Relaxed crystal structures

Ce3Cu4Si4 (Immm), relaxed in r2SCAN:
{"group": "Immm", "cell": {"a": 4.129, "b": 4.159, "c": 23.727}, "sites": [["Ce", "2a", 0, 0, 0], ["Ce", "4j", 0.5, 0, 0.1515], ["Cu", "4i", 0, 0, 0.2497], ["Cu", "4j", 0.5, 0, 0.4027], ["Si", "4i", 0, 0, 0.4493], ["Si", "4j", 0.5, 0, 0.3037]]}
